Relaxed structures: F-43m GaN(110) on P-3m1 SrMg2As2(0001)

5 cells of GaN(110) on 4 of SrMg2As2(0001), with [001] along [11-20]; the film is strained by −2.1% and −4.1% in the plane and +1.7% along its normal. The learned potential PET-MAD placed the film on the substrate, for up to three pairs of terminations. DFT then relaxed up to 6 Å on each side of the interface, with the rest of the substrate held and the rest of the film rigid, and the same atoms of each slab alone.

The interface (24 As, 60 Ga, 24 Mg, 60 N and 12 Sr atoms), relaxed in r2SCAN+rVV10:
180
Lattice="4.402 0 0 0 15.2489 0 0 0 53.76" pbc="T T F"
Mg 2.197 1.274 6.966
Mg 4.398 5.087 6.966
Mg 2.197 8.899 6.966
Mg 4.398 12.711 6.966
As 4.399 2.544 7.552
As 2.198 6.356 7.552
As 4.399 10.168 7.552
As 2.198 13.98 7.552
Sr 0.001 0.004 9.563
Sr 2.202 3.816 9.563
Sr 0.001 7.629 9.563
Sr 2.202 11.441 9.563
As 2.201 1.271 11.482
As 0 5.083 11.482
As 2.201 8.895 11.482
As 0 12.707 11.482
Mg 0 2.542 12.289
Mg 2.201 6.354 12.289
Mg 0 10.166 12.289
Mg 2.201 13.978 12.289
Mg 2.201 1.271 14.187
Mg 0 5.083 14.187
Mg 2.201 8.895 14.187
Mg 0 12.707 14.187
As 0 2.542 14.993
As 2.201 6.354 14.993
As 0 10.166 14.993
As 2.201 13.978 14.993
Sr 0 0 16.932
Sr 2.201 3.812 16.932
Sr 0 7.625 16.932
Sr 2.201 11.437 16.932
As 2.201 1.271 18.871
As 0 5.083 18.871
As 2.201 8.895 18.871
As 0 12.707 18.871
Mg 0 2.542 19.677
Mg 2.201 6.354 19.677
Mg 0 10.166 19.677
Mg 2.201 13.978 19.677
Mg 2.201 1.271 21.576
Mg 0 5.083 21.576
Mg 2.201 8.895 21.576
Mg 0 12.707 21.576
As 4.397 2.532 22.358
As 2.211 6.364 22.377
As 4.398 10.172 22.426
As 2.198 13.969 22.384
Sr 2.186 3.806 24.225
Sr 4.394 15.246 24.266
Sr 0.06 7.609 24.367
Sr 2.189 11.437 24.404
As 4.066 5.067 26.16
As 3.983 12.925 26.329
As 2.748 1.413 26.413
As 2.818 8.766 26.655
Mg 0.647 2.777 26.952
Mg 1.718 6.318 27.205
Mg 1.639 14.432 27.204
Mg 0.987 10.427 27.515
Ga 3.82 1.33 28.913
N 0.486 2.927 28.945
Ga 3.968 4.573 28.931
Ga 3.866 7.669 28.936
Ga 3.949 13.47 28.908
N 0.587 15.057 28.914
N 0.625 6.141 28.971
N 0.565 9.155 29.132
N 0.624 11.933 29.078
Ga 3.863 10.562 29.53
N 2.75 1.396 30.529
Ga 1.623 2.943 30.485
N 2.765 4.496 30.491
N 2.788 13.592 30.527
Ga 1.61 15.122 30.531
Ga 1.635 6.037 30.584
N 2.796 7.546 30.595
Ga 1.602 9.005 30.705
Ga 1.603 12.122 30.7
N 2.662 10.57 30.881
Ga 3.821 1.428 32.159
N 0.581 2.947 32.158
Ga 3.82 4.461 32.155
N 0.573 5.985 32.209
Ga 3.822 7.499 32.23
Ga 3.806 13.646 32.2
N 0.572 15.146 32.184
N 0.543 9.029 32.309
N 0.534 12.119 32.294
Ga 3.844 10.569 32.391
N 2.775 1.426 33.807
Ga 1.611 2.945 33.804
N 2.776 4.461 33.806
Ga 1.615 5.974 33.831
N 2.762 7.5 33.843
N 2.762 13.641 33.829
Ga 1.609 15.163 33.819
Ga 1.628 9.02 33.876
N 2.725 10.574 33.91
Ga 1.622 12.124 33.868
Ga 3.818 1.421 35.454
N 0.559 2.946 35.453
Ga 3.818 4.47 35.454
N 0.559 5.996 35.453
Ga 3.818 7.52 35.454
N 0.559 9.045 35.453
Ga 3.818 10.57 35.454
N 0.559 12.095 35.453
Ga 3.818 13.62 35.454
N 0.559 15.145 35.453
N 2.76 1.421 37.069
Ga 1.617 2.946 37.07
N 2.76 4.471 37.069
Ga 1.617 5.995 37.07
N 2.76 7.52 37.069
Ga 1.617 9.045 37.07
N 2.76 10.57 37.069
Ga 1.617 12.095 37.07
N 2.76 13.62 37.069
Ga 1.617 15.145 37.07
Ga 3.818 1.421 38.686
N 0.559 2.946 38.685
Ga 3.818 4.47 38.686
N 0.559 5.996 38.685
Ga 3.818 7.52 38.686
N 0.559 9.045 38.685
Ga 3.818 10.57 38.686
N 0.559 12.095 38.685
Ga 3.818 13.62 38.686
N 0.559 15.145 38.685
N 2.76 1.421 40.301
Ga 1.617 2.946 40.302
N 2.76 4.471 40.301
Ga 1.617 5.995 40.302
N 2.76 7.52 40.301
Ga 1.617 9.045 40.302
N 2.76 10.57 40.301
Ga 1.617 12.095 40.302
N 2.76 13.62 40.301
Ga 1.617 15.145 40.302
Ga 3.818 1.421 41.917
N 0.559 2.946 41.917
Ga 3.818 4.47 41.917
N 0.559 5.996 41.917
Ga 3.818 7.52 41.917
N 0.559 9.045 41.917
Ga 3.818 10.57 41.917
N 0.559 12.095 41.917
Ga 3.818 13.62 41.917
N 0.559 15.145 41.917
N 2.768 1.42 43.536
Ga 1.626 2.945 43.511
N 2.768 4.47 43.536
Ga 1.626 5.995 43.511
N 2.768 7.52 43.536
Ga 1.626 9.045 43.511
N 2.768 10.57 43.536
Ga 1.626 12.095 43.511
N 2.768 13.619 43.536
Ga 1.626 15.145 43.511
N 0.553 2.944 45.137
N 0.553 5.994 45.137
N 0.553 9.044 45.137
N 0.553 12.094 45.137
N 0.553 15.144 45.137
Ga 3.827 1.42 45.183
Ga 3.827 4.47 45.183
Ga 3.827 7.519 45.183
Ga 3.827 10.569 45.183
Ga 3.827 13.619 45.183
Ga 1.823 2.943 46.558
Ga 1.823 5.993 46.558
Ga 1.823 9.043 46.558
Ga 1.823 12.093 46.558
Ga 1.823 15.142 46.558
N 2.783 1.418 46.809
N 2.783 4.468 46.809
N 2.783 7.518 46.809
N 2.783 10.567 46.809
N 2.783 13.617 46.809

The strained slab of F-43m GaN(110) alone (60 Ga and 60 N atoms), relaxed in r2SCAN+rVV10:
120
Lattice="4.402 0 0 0 15.2489 0 0 0 32" pbc="T T F"
N 0.582 2.945 7.062
N 0.582 5.995 7.062
N 0.582 9.045 7.062
N 0.582 12.095 7.062
N 0.582 15.145 7.062
Ga 4.018 1.421 7.306
Ga 4.018 4.47 7.306
Ga 4.018 7.52 7.306
Ga 4.018 10.57 7.306
Ga 4.018 13.62 7.306
N 2.749 1.421 8.735
Ga 1.619 2.946 8.693
N 2.749 4.471 8.736
Ga 1.619 5.996 8.693
N 2.749 7.521 8.735
Ga 1.619 9.045 8.693
N 2.749 10.57 8.735
Ga 1.619 12.095 8.693
N 2.749 13.62 8.735
Ga 1.619 15.145 8.693
N 0.562 2.946 10.343
N 0.562 5.996 10.343
N 0.562 9.046 10.343
N 0.562 12.095 10.343
N 0.562 15.145 10.343
Ga 3.82 1.421 10.362
Ga 3.82 4.471 10.363
Ga 3.82 7.521 10.363
Ga 3.82 10.57 10.363
Ga 3.82 13.62 10.362
N 2.756 1.421 11.964
Ga 1.612 2.946 11.957
N 2.756 4.471 11.964
Ga 1.612 5.996 11.957
N 2.756 7.521 11.964
Ga 1.612 9.046 11.957
N 2.756 10.571 11.964
Ga 1.612 12.096 11.957
N 2.756 13.621 11.964
Ga 1.612 15.145 11.957
Ga 3.816 1.421 13.573
N 0.556 2.947 13.573
Ga 3.816 4.471 13.573
N 0.556 5.996 13.573
Ga 3.816 7.521 13.573
N 0.556 9.046 13.573
Ga 3.816 10.571 13.573
N 0.556 12.096 13.573
Ga 3.816 13.621 13.573
N 0.556 15.146 13.573
N 2.757 1.422 15.189
Ga 1.615 2.946 15.189
N 2.757 4.471 15.189
Ga 1.615 5.996 15.189
N 2.757 7.521 15.189
Ga 1.615 9.046 15.189
N 2.757 10.571 15.189
Ga 1.615 12.096 15.189
N 2.757 13.621 15.189
Ga 1.615 15.146 15.189
Ga 3.816 1.421 16.805
N 0.556 2.947 16.805
Ga 3.816 4.471 16.805
N 0.556 5.996 16.805
Ga 3.816 7.521 16.805
N 0.556 9.046 16.805
Ga 3.816 10.571 16.805
N 0.556 12.096 16.805
Ga 3.816 13.621 16.805
N 0.556 15.146 16.805
N 2.757 1.422 18.421
Ga 1.615 2.946 18.421
N 2.757 4.471 18.421
Ga 1.615 5.996 18.421
N 2.757 7.521 18.421
Ga 1.615 9.046 18.421
N 2.757 10.571 18.421
Ga 1.615 12.096 18.421
N 2.757 13.621 18.421
Ga 1.615 15.146 18.421
Ga 3.816 1.421 20.037
N 0.556 2.947 20.036
Ga 3.816 4.471 20.037
N 0.556 5.996 20.036
Ga 3.816 7.521 20.037
N 0.556 9.046 20.036
Ga 3.816 10.571 20.037
N 0.556 12.096 20.036
Ga 3.816 13.621 20.037
N 0.556 15.146 20.036
Ga 1.623 2.946 21.63
Ga 1.623 5.996 21.63
Ga 1.623 9.046 21.63
Ga 1.623 12.096 21.63
Ga 1.623 15.145 21.63
N 2.766 1.421 21.656
N 2.766 4.471 21.656
N 2.766 7.521 21.656
N 2.766 10.57 21.656
N 2.766 13.62 21.656
Ga 3.824 1.421 23.302
N 0.55 2.945 23.256
Ga 3.824 4.47 23.302
N 0.55 5.995 23.256
Ga 3.824 7.52 23.302
N 0.55 9.045 23.256
Ga 3.824 10.57 23.302
N 0.55 12.095 23.256
Ga 3.824 13.62 23.302
N 0.55 15.144 23.256
Ga 1.82 2.944 24.677
Ga 1.82 5.994 24.677
Ga 1.82 9.043 24.677
Ga 1.82 12.093 24.677
Ga 1.82 15.143 24.677
N 2.781 1.419 24.929
N 2.781 4.469 24.929
N 2.781 7.518 24.929
N 2.781 10.568 24.929
N 2.781 13.618 24.929
